Relaxed surfaces of Mo16Te24H3Ta2 (P-1)

Miller indices refer to the conventional cell with roughly a = 21.6 Å, b = 7.2 Å, c = 7.2 Å, alpha = 92.7°, beta = 92.8°, gamma = 91.9°. A slab's termination, or an adsorbate's site, needn't be the most stable one. Unless it was free, the lattice is the bulk crystal's, which may come from another functional.

A (100) slab (3 H, 16 Mo, 2 Ta and 24 Te atoms), relaxed in r2SCAN:
45
Lattice="7.2092 0 0 0.3497 7.1871 0 0 0 34.7686" pbc="T T F"
Te 5.877 3.865 7.436
Te 2.142 5.157 8.135
Ta 3.534 2.846 8.339
Te 4.762 0.358 8.519
Te 1.244 1.514 9.301
Mo 4.529 5.02 9.653
Mo 5.907 2.642 9.943
H 4.038 3.205 10.214
Mo 2.234 3.862 10.588
Mo 3.609 1.403 10.853
Te 6.846 4.962 11.09
Te 3.226 6.045 11.932
Mo 4.574 3.661 12.062
Te 5.884 1.236 12.296
Te 2.161 2.504 12.952
Te 5.64 4.281 14.64
Te 1.914 5.552 15.324
Mo 3.23 3.163 15.558
Te 4.554 0.773 15.677
Te 0.988 1.856 16.574
Mo 4.235 5.394 16.768
Mo 5.597 2.961 17.038
H 3.779 3.594 17.384
Mo 1.962 4.226 17.73
Mo 3.323 1.793 18.001
Te 6.571 5.331 18.195
Te 3.005 6.414 19.091
Mo 4.329 4.024 19.211
Te 5.645 1.636 19.444
Te 1.919 2.906 20.128
Te 5.398 4.683 21.817
Te 1.675 5.951 22.473
Mo 2.985 3.526 22.707
Te 4.333 1.142 22.836
Te 0.712 2.225 23.678
Mo 3.95 5.784 23.916
Mo 5.325 3.325 24.181
H 3.521 3.982 24.555
Mo 1.652 4.545 24.826
Mo 3.03 2.167 25.115
Te 6.315 5.673 25.468
Te 2.796 6.829 26.25
Ta 4.025 4.341 26.43
Te 5.417 2.03 26.634
Te 1.681 3.322 27.333

A (010) slab (6 H, 32 Mo, 4 Ta and 48 Te atoms), relaxed in r2SCAN:
90
Lattice="7.1956 0 0 0.9762 21.6046 0 0 0 27.6674" pbc="T T F"
Te 6.23 15.076 7.42
Te 5.594 0.608 7.476
Te 5.953 7.765 7.528
Te 1.964 1.805 8.133
Te 2.277 8.971 8.117
Te 2.604 16.287 8.131
Te 5.264 11.534 8.4
Mo 3.958 13.972 8.391
Mo 4.293 21.1 8.447
Te 4.977 4.275 8.514
Mo 3.639 6.65 8.491
Te 5.604 18.707 8.488
Te 1.389 5.348 9.294
Te 1.68 12.61 9.265
Te 2.029 19.802 9.263
Mo 4.938 16.127 9.628
Mo 4.292 1.707 9.655
Ta 4.581 9.063 9.656
Mo 6.324 13.79 9.836
Mo 6.627 20.92 9.906
Mo 6.003 6.47 9.972
H 4.192 7.158 10.258
H 4.475 14.282 10.251
H 4.805 21.524 10.267
Mo 2.649 14.97 10.511
Mo 1.998 0.536 10.563
Mo 2.321 7.677 10.597
Mo 3.699 5.292 10.83
Ta 4.061 12.38 10.785
Mo 4.34 19.71 10.807
Te 6.591 1.64 11.145
Te 6.962 8.823 11.113
Te 7.256 16.091 11.116
Te 3.026 2.726 11.949
Te 3.676 17.156 11.918
Te 3.366 9.897 12.016
Mo 4.333 0.322 12.106
Mo 4.681 7.44 12.142
Mo 5.018 14.775 12.054
Te 6.034 5.067 12.286
Te 6.385 12.391 12.252
Te 6.664 19.554 12.273
Te 2.588 13.602 12.895
Te 2.887 20.774 12.925
Te 2.256 6.327 12.962
Te 5.285 0.831 14.743
Te 5.916 15.278 14.705
Te 5.584 8.003 14.772
Te 1.508 2.051 15.394
Te 1.787 9.213 15.415
Te 2.137 16.538 15.381
Mo 3.491 14.165 15.525
Mo 3.153 6.83 15.613
Mo 3.839 21.282 15.562
Te 4.496 4.449 15.749
Te 4.806 11.708 15.651
Te 5.146 18.878 15.718
Te 1.581 19.965 16.523
Te 0.916 5.514 16.552
Te 1.21 12.782 16.555
Mo 4.473 16.313 16.838
Mo 3.832 1.895 16.86
Ta 4.111 9.225 16.882
Mo 5.85 13.927 17.07
Mo 6.174 21.068 17.105
Mo 5.522 6.635 17.157
H 3.366 0.081 17.4
H 3.696 7.323 17.416
H 3.98 14.446 17.41
Mo 2.169 15.135 17.696
Mo 1.545 0.685 17.762
Mo 1.848 7.815 17.831
Mo 3.234 5.477 18.04
Ta 3.591 12.542 18.011
Mo 3.88 19.898 18.012
Te 6.143 1.802 18.404
Te 6.491 8.995 18.402
Te 6.783 16.257 18.374
Mo 3.878 0.505 19.22
Te 2.568 2.898 19.179
Mo 4.533 14.954 19.176
Te 3.195 17.33 19.153
Mo 4.214 7.633 19.277
Te 2.907 10.071 19.268
Te 5.568 5.318 19.536
Te 6.208 19.8 19.535
Te 5.895 12.634 19.551
Te 2.219 13.839 20.139
Te 1.941 6.528 20.248
Te 2.578 20.996 20.191

A (001) slab (6 H, 32 Mo, 4 Ta and 48 Te atoms), relaxed in r2SCAN:
90
Lattice="7.2092 0 0 -0.7042 21.6152 0 0 0 27.5949" pbc="T T F"
Te 2.987 1.996 7.439
Te 2.849 9.179 7.378
Te 2.482 16.49 7.491
Te 1.756 5.453 8.02
Te 1.419 12.796 8.073
Te 1.24 19.938 8.07
Mo 3.972 6.906 8.381
Mo 3.718 14.258 8.446
Mo 3.486 21.375 8.421
Te 6.534 1.141 8.477
Te 6.338 8.345 8.455
Te 6.052 15.647 8.521
Te 5.369 4.7 9.206
Te 5.141 12.013 9.26
Te 4.859 19.159 9.264
Mo 1.928 0.655 9.602
Mo 1.695 7.741 9.553
Mo 1.44 15.124 9.621
Mo 4.268 2.096 9.879
Ta 4.009 9.442 9.885
Mo 3.777 16.533 9.92
H 3.729 0.258 10.233
H 3.547 7.494 10.179
H 3.215 14.643 10.281
Mo 2.998 5.575 10.478
Ta 2.717 12.694 10.51
Mo 2.474 20.024 10.522
Mo 5.343 7.001 10.753
Mo 5.097 14.358 10.826
Mo 4.853 21.478 10.797
Te 1.901 2.964 11.095
Te 1.604 10.104 11.052
Te 1.406 17.405 11.135
Te 0.731 6.484 11.839
Te 0.446 13.783 11.884
Te 0.231 20.975 11.891
Mo 3.073 7.867 12.038
Mo 3.286 0.748 12.066
Mo 2.831 15.211 12.111
Te 5.435 9.329 12.244
Te 5.598 2.189 12.271
Te 5.107 16.659 12.324
Te 4.375 5.527 12.858
Te 3.829 19.981 12.89
Te 3.992 12.8 12.954
Te 2.513 8.815 14.641
Te 2.676 1.634 14.705
Te 2.13 16.088 14.737
Te 1.398 4.956 15.271
Te 0.907 19.427 15.324
Te 1.07 12.287 15.351
Mo 3.674 6.404 15.484
Mo 3.219 20.867 15.529
Mo 3.432 13.748 15.557
Te 6.274 0.641 15.704
Te 6.059 7.832 15.711
Te 5.774 15.132 15.756
Te 5.098 4.21 16.46
Te 4.901 11.511 16.542
Te 4.604 18.651 16.5
Mo 1.652 0.138 16.798
Mo 1.407 7.257 16.769
Mo 1.162 14.614 16.842
Mo 4.031 1.591 17.073
Ta 3.788 8.921 17.085
Mo 3.507 16.04 17.117
H 3.29 6.972 17.314
H 2.958 14.121 17.416
H 2.776 21.357 17.362
Mo 2.728 5.082 17.675
Ta 2.496 12.174 17.71
Mo 2.237 19.519 17.716
Mo 5.065 6.491 17.974
Mo 4.81 13.874 18.042
Mo 4.577 20.96 17.993
Te 1.646 2.457 18.331
Te 1.364 9.602 18.335
Te 1.136 16.915 18.389
Te 0.453 5.969 19.074
Mo 2.787 7.357 19.149
Te 0.167 13.27 19.14
Te -0.029 20.474 19.118
Mo 3.019 0.24 19.174
Mo 2.533 14.709 19.214
Te 5.265 1.677 19.525
Te 5.086 8.819 19.522
Te 4.749 16.163 19.575
Te 4.023 5.125 20.104
Te 3.656 12.436 20.217
Te 3.517 19.619 20.156

A (110) slab (6 H, 32 Mo, 4 Ta and 48 Te atoms), relaxed in r2SCAN:
90
Lattice="7.1956 0 0 0.6258 23.0097 0 0 0 31.6902" pbc="T T F"
Te 6.066 5.429 7.363
Te 2.429 6.709 7.579
Mo 3.76 4.571 8.668
Ta 4.684 7.128 9.067
Te 5.09 2.333 9.433
Te 6.212 21.555 9.632
Te 1.485 3.613 9.788
Te 2.6 22.939 9.88
Mo 6.098 4.853 10.12
H 4.281 5.589 10.221
Mo 2.416 6.202 10.351
Te 7.068 7.472 10.485
Te 3.53 8.791 10.877
Mo 3.933 20.821 10.904
Mo 4.298 0.29 11.35
Mo 3.787 4.004 11.319
Te 5.236 18.554 11.7
Te 5.791 14.775 11.842
Mo 4.727 6.485 11.898
Te 2.17 16.173 12.137
Te 1.667 19.854 12.073
Mo 6.267 21.099 12.345
H 4.451 21.797 12.493
Mo 2.624 22.479 12.581
Te 6.589 0.686 12.794
Te 6.14 4.298 12.759
Te 2.344 5.707 13.016
Mo 3.516 14.05 13.116
Te 3.039 1.986 13.19
Mo 4.506 16.486 13.603
Mo 3.971 20.245 13.576
Te 4.814 11.743 13.878
Mo 4.954 22.751 14.117
Te 5.667 7.907 14.179
Te 1.871 9.243 14.418
Te 1.243 13.037 14.38
Mo 5.889 14.33 14.543
H 4.039 14.934 14.778
Mo 2.219 15.681 14.811
Te 6.825 16.904 15.033
Te 6.297 20.542 15.019
Te 2.53 21.933 15.254
Mo 3.245 7.034 15.358
Te 3.246 18.192 15.443
Ta 4.202 9.695 15.794
Ta 3.619 13.314 15.896
Te 4.575 4.818 16.247
Mo 4.577 15.975 16.333
Te 5.291 1.077 16.436
Te 1.524 2.468 16.671
Te 0.997 6.106 16.657
Mo 5.603 7.329 16.879
H 3.782 8.076 16.913
Mo 1.933 8.68 17.147
Te 6.578 9.973 17.31
Te 5.951 13.767 17.272
Te 2.155 15.103 17.511
Mo 2.867 0.259 17.573
Te 3.007 11.267 17.812
Mo 3.851 2.764 18.114
Mo 3.315 6.524 18.088
Te 4.782 21.024 18.5
Mo 4.305 8.96 18.574
Te 5.478 17.302 18.674
Te 1.682 18.712 18.931
Te 1.232 22.324 18.896
Mo 5.198 0.53 19.11
H 3.371 1.213 19.197
Mo 1.555 1.911 19.345
Te 6.155 3.156 19.617
Te 5.652 6.837 19.553
Te 2.03 8.235 19.848
Mo 3.094 16.525 19.793
Te 2.585 4.455 19.99
Mo 3.524 22.72 20.341
Mo 4.034 19.005 20.371
Mo 3.888 2.189 20.786
Te 4.292 14.218 20.813
Te 0.754 15.537 21.206
Mo 5.405 16.808 21.339
H 3.541 17.421 21.469
Mo 1.723 18.157 21.571
Te 5.222 0.071 21.81
Te 6.336 19.396 21.902
Te 1.61 1.455 22.058
Te 2.731 20.676 22.257
Ta 3.138 15.882 22.623
Mo 4.061 18.439 23.022
Te 5.393 16.301 24.111
Te 1.756 17.581 24.327

A (100) slab (3 H, 16 Mo, 2 Ta and 24 Te atoms), relaxed in RPBE:
45
Lattice="7.3169 0 0 0.3289 7.296 0 0 0 35.0389" pbc="T T F"
Te 5.895 3.932 7.441
Te 2.14 5.228 8.159
Ta 3.541 2.891 8.363
Te 4.776 0.379 8.544
Te 1.218 1.57 9.33
Mo 4.543 5.099 9.684
Mo 5.936 2.688 9.97
H 4.054 3.267 10.256
Mo 2.224 3.924 10.634
Mo 3.607 1.443 10.893
Te 6.89 5.02 11.124
Te 3.233 6.133 11.971
Mo 4.593 3.721 12.12
Te 5.903 1.281 12.337
Te 2.174 2.555 13.024
Te 5.676 4.341 14.738
Te 1.946 5.617 15.455
Mo 3.262 3.21 15.676
Te 4.602 0.797 15.808
Te 0.996 1.91 16.712
Mo 4.286 5.466 16.897
Mo 5.658 3.008 17.161
H 3.823 3.648 17.519
Mo 1.988 4.288 17.877
Mo 3.36 1.83 18.142
Te 6.65 5.386 18.327
Te 3.044 6.499 19.231
Mo 4.384 4.086 19.363
Te 5.7 1.679 19.584
Te 1.969 2.955 20.301
Te 5.472 4.741 22.015
Te 1.743 6.015 22.702
Mo 3.053 3.575 22.919
Te 4.413 1.163 23.068
Te 0.756 2.276 23.915
Mo 4.039 5.853 24.146
Mo 5.421 3.372 24.405
H 3.592 4.029 24.783
Mo 1.71 4.608 25.069
Mo 3.102 2.197 25.355
Te 6.428 5.726 25.709
Te 2.87 6.917 26.495
Ta 4.105 4.405 26.676
Te 5.506 2.068 26.88
Te 1.75 3.364 27.598

A (100) slab with C added as an adsorbate (1 C, 3 H, 16 Mo, 2 Ta and 24 Te atoms), relaxed in RPBE with the first 23 atoms held:
46
Lattice="0.3289 7.296 0 -7.3169 0 0 0 0 35.0389" pbc="T T F"
Te -1.421 3.932 6.191
Te -5.177 5.228 6.909
Ta -3.776 2.891 7.113
Te -2.541 0.379 7.294
Te -6.099 1.57 8.08
Mo -2.773 5.099 8.434
Mo -1.381 2.688 8.72
H -3.263 3.267 9.006
Mo -5.092 3.924 9.384
Mo -3.71 1.443 9.643
Te -0.427 5.02 9.874
Te -4.084 6.133 10.721
Mo -2.724 3.721 10.87
Te -1.414 1.281 11.087
Te -5.143 2.555 11.774
Te -1.641 4.341 13.488
Te -5.371 5.617 14.205
Mo -4.055 3.21 14.426
Te -2.715 0.797 14.558
Te -6.321 1.91 15.462
Mo -3.031 5.466 15.647
Mo -1.659 3.008 15.911
H -3.494 3.648 16.269
Mo -5.33 4.285 16.625
Mo -3.956 1.832 16.89
Te -0.674 5.39 17.103
Te -4.265 6.509 17.969
Mo -2.94 4.09 18.119
Te -1.606 1.697 18.337
Te -5.349 2.943 19.05
Te -1.996 4.738 20.81
Te -5.726 5.949 21.479
Mo -4.404 3.556 21.733
Te -3.046 1.149 21.922
Te -6.692 2.26 22.654
Mo -3.41 5.824 22.933
Mo -2.02 3.38 23.208
H -3.864 4.002 23.562
Mo -5.725 4.63 23.873
Mo -4.4 2.089 24.197
Te -0.999 5.794 24.442
Te -4.813 6.888 25.297
Ta -3.275 4.576 25.418
Te -1.827 1.973 25.664
C -3.822 2.717 26.023
Te -5.833 3.389 26.454

A (100) slab with C added as an adsorbate (1 C, 3 H, 16 Mo, 2 Ta and 24 Te atoms), relaxed in RPBE with the first 23 atoms held:
46
Lattice="0.3289 7.296 0 -7.3169 0 0 0 0 35.0389" pbc="T T F"
Te -1.421 3.932 6.191
Te -5.177 5.228 6.909
Ta -3.776 2.891 7.113
Te -2.541 0.379 7.294
Te -6.099 1.57 8.08
Mo -2.773 5.099 8.434
Mo -1.381 2.688 8.72
H -3.263 3.267 9.006
Mo -5.092 3.924 9.384
Mo -3.71 1.443 9.643
Te -0.427 5.02 9.874
Te -4.084 6.133 10.721
Mo -2.724 3.721 10.87
Te -1.414 1.281 11.087
Te -5.143 2.555 11.774
Te -1.641 4.341 13.488
Te -5.371 5.617 14.205
Mo -4.055 3.21 14.426
Te -2.715 0.797 14.558
Te -6.321 1.91 15.462
Mo -3.031 5.466 15.647
Mo -1.659 3.008 15.911
H -3.494 3.648 16.269
Mo -5.335 4.286 16.617
Mo -3.957 1.829 16.886
Te -0.682 5.391 17.12
Te -4.275 6.507 17.969
Mo -2.945 4.086 18.117
Te -1.603 1.697 18.336
Te -5.367 2.935 19.031
Te -2.123 4.666 20.854
Te -5.857 5.874 21.568
Mo -4.514 3.468 21.727
Te -3.185 1.026 21.883
Te -6.906 2.201 22.492
Mo -3.512 5.714 23.012
Mo -2.161 3.249 23.22
H -3.975 3.882 23.578
Mo -5.932 4.556 23.964
Mo -4.414 1.884 24.227
C -6.171 2.685 24.536
Te -1.152 5.66 24.518
Ta -3.37 4.306 25.425
Te -4.775 6.719 25.425
Te -2.045 1.895 25.676
Te -5.681 3.236 26.627

A (100) slab with O added as an adsorbate (3 H, 16 Mo, 1 O, 2 Ta and 24 Te atoms), relaxed in RPBE with the first 23 atoms held:
46
Lattice="0.3289 7.296 0 -7.3169 0 0 0 0 35.0389" pbc="T T F"
Te -1.421 3.932 6.191
Te -5.177 5.228 6.909
Ta -3.776 2.891 7.113
Te -2.541 0.379 7.294
Te -6.099 1.57 8.08
Mo -2.773 5.099 8.434
Mo -1.381 2.688 8.72
H -3.263 3.267 9.006
Mo -5.092 3.924 9.384
Mo -3.71 1.443 9.643
Te -0.427 5.02 9.874
Te -4.084 6.133 10.721
Mo -2.724 3.721 10.87
Te -1.414 1.281 11.087
Te -5.143 2.555 11.774
Te -1.641 4.341 13.488
Te -5.371 5.617 14.205
Mo -4.055 3.21 14.426
Te -2.715 0.797 14.558
Te -6.321 1.91 15.462
Mo -3.031 5.466 15.647
Mo -1.659 3.008 15.911
H -3.494 3.648 16.269
Mo -5.329 4.284 16.626
Mo -3.958 1.833 16.893
Te -0.67 5.393 17.082
Te -4.27 6.507 17.967
Mo -2.934 4.091 18.118
Te -1.609 1.687 18.333
Te -5.348 2.955 19.054
Te -1.946 4.762 20.753
Te -5.665 6.03 21.46
Mo -4.359 3.617 21.692
Te -2.998 1.219 21.878
Te -6.624 2.362 22.704
Mo -3.346 5.875 22.928
Mo -1.993 3.461 23.201
H -3.798 4.096 23.54
Mo -5.603 4.714 23.896
Mo -4.261 2.33 24.178
Te -0.961 5.807 24.411
Te -4.566 6.976 25.238
Te -1.901 2.23 25.677
Ta -2.983 4.756 26.176
Te -5.492 3.501 26.4
O -2.462 5.154 27.784
